Relaxed crystal structures

HoSc2Mn9 (R-3m), relaxed in r2SCAN:
{"group": "R-3m", "cell": {"a": 5.313, "c": 25.169}, "sites": [["Ho", "3a", 0, 0, 0], ["Sc", "6c", 0, 0, 0.1426], ["Mn", "3b", 0, 0, 0.5], ["Mn", "6c", 0, 0, 0.3379], ["Mn", "18h", 0.1607, 0.8393, 0.2479]]}

HoCr6Ge4 (C2), relaxed in r2SCAN:
{"group": "C2", "cell": {"a": 9.387, "b": 5.383, "c": 7.537, "beta": 112.61}, "sites": [["Ho", "2a", 0, 0, 0], ["Cr", "4c", 0.1001, 0.4939, 0.3249], ["Cr", "4c", 0.1446, 0.2632, 0.7027], ["Cr", "4c", 0.1654, 0.7569, 0.7064], ["Ge", "4c", 0.1269, 0.0001, 0.3974], ["Ge", "4c", 0.1531, 0.5093, 0.0009]]}

HoCr6Ge4C (R-3m), relaxed in r2SCAN:
{"group": "R-3m", "cell": {"a": 5.411, "c": 20.612}, "sites": [["Ho", "3a", 0, 0, 0], ["C", "3b", 0, 0, 0.5], ["Ge", "6c", 0, 0, 0.1305], ["Ge", "6c", 0, 0, 0.3326], ["Cr", "18h", 0.1673, 0.8327, 0.2312]]}

Ho3Mn2Ni7 (R-3m), relaxed in r2SCAN:
{"group": "R-3m", "cell": {"a": 5.041, "c": 23.926}, "sites": [["Ho", "3a", 0, 0, 0], ["Ho", "6c", 0, 0, 0.1391], ["Ni", "3b", 0, 0, 0.5], ["Mn", "6c", 0, 0, 0.333], ["Ni", "18h", 0.167, 0.833, 0.2503]]}

Ho3Mn2Cu7 (R-3m), relaxed in revTPSS:
{"group": "R-3m", "cell": {"a": 5.053, "c": 24.966}, "sites": [["Ho", "3a", 0, 0, 0], ["Ho", "6c", 0, 0, 0.1382], ["Cu", "3b", 0, 0, 0.5], ["Mn", "6c", 0, 0, 0.333], ["Cu", "18h", 0.1661, 0.8339, 0.2506]]}
